Relaxed structures: P63/mmc NbSe2(0001) on C2/m MnPS3(001)

3 cells of NbSe2(0001) on 1 of MnPS3(001), with [1-100] along [1-10]; the film is strained by +0.4% and +0.4% in the plane and −0.2% along its normal. The learned potential PET-MAD placed the film on the substrate, for up to three pairs of terminations. DFT then relaxed up to 6 Å on each side of the interface, with the rest of the substrate held and the rest of the film rigid, and the same atoms of each slab alone.

The interface (6 Mn, 6 Nb, 6 P, 18 S and 12 Se atoms), relaxed in r2SCAN+rVV10:
48
Lattice="3.0137 -5.2192 0 6.0274 0 0 0 0 43.2" pbc="T T F"
S 3.032 -3.523 7.132
S 6.046 -1.696 7.132
S 3.108 0 7.14
P 5.069 0 7.651
Mn 5.066 -3.475 8.749
Mn 2.052 -1.744 8.749
P 5.063 0 9.846
S 7.1 -3.523 10.366
S 4.086 -1.696 10.366
S 0.997 0 10.358
S 5.019 -3.523 13.628
S 2.006 -1.696 13.628
S 5.095 0 13.636
P 1.029 0 14.148
Mn 7.054 -3.475 15.245
Mn 4.04 -1.744 15.245
P 1.023 0 16.343
S 3.06 -3.523 16.862
S 6.074 -1.696 16.862
S 2.985 0 16.855
S 4.058 -5.217 20.118
S 7 -3.516 20.102
S 3.987 -1.699 20.102
P 6.025 -5.217 20.619
Mn 3.002 -3.473 21.719
Mn 6.016 -1.741 21.719
P 6.014 -5.216 22.814
S 7.977 -5.216 23.326
S 5.034 -3.515 23.331
S 2.022 -1.7 23.331
Se 4 -5.216 26.481
Se 7.018 -3.474 26.481
Se 4.004 -1.737 26.481
Nb 6.01 -5.213 28.149
Nb 3 -3.475 28.15
Nb 6.011 -1.738 28.151
Se 4.002 -5.216 29.815
Se 7.016 -3.477 29.815
Se 4.001 -1.735 29.815
Se 8.018 -5.213 32.908
Se 5.004 -3.473 32.908
Se 1.991 -1.733 32.908
Nb 6.008 -5.213 34.553
Nb 2.994 -3.473 34.553
Nb 6.008 -1.733 34.553
Se 8.016 -5.211 36.217
Se 5.003 -3.472 36.217
Se 1.989 -1.732 36.217

The strained slab of P63/mmc NbSe2(0001) alone (6 Nb and 12 Se atoms), relaxed in r2SCAN+rVV10:
18
Lattice="3.0137 -5.2192 0 6.0274 0 0 0 0 23.04" pbc="T T F"
Se 3.994 -5.206 6.737
Se 7.007 -3.466 6.737
Se 3.994 -1.727 6.737
Nb 6.004 -5.206 8.401
Nb 2.99 -3.467 8.401
Nb 6.004 -1.727 8.401
Se 3.995 -5.206 10.043
Se 7.008 -3.466 10.043
Se 3.995 -1.727 10.043
Se 8.002 -5.216 12.994
Se 4.988 -3.476 12.994
Se 1.974 -1.737 12.994
Nb 5.991 -5.216 14.639
Nb 2.978 -3.476 14.639
Nb 5.991 -1.737 14.639
Se 8 -5.215 16.303
Se 4.986 -3.475 16.303
Se 1.972 -1.735 16.303
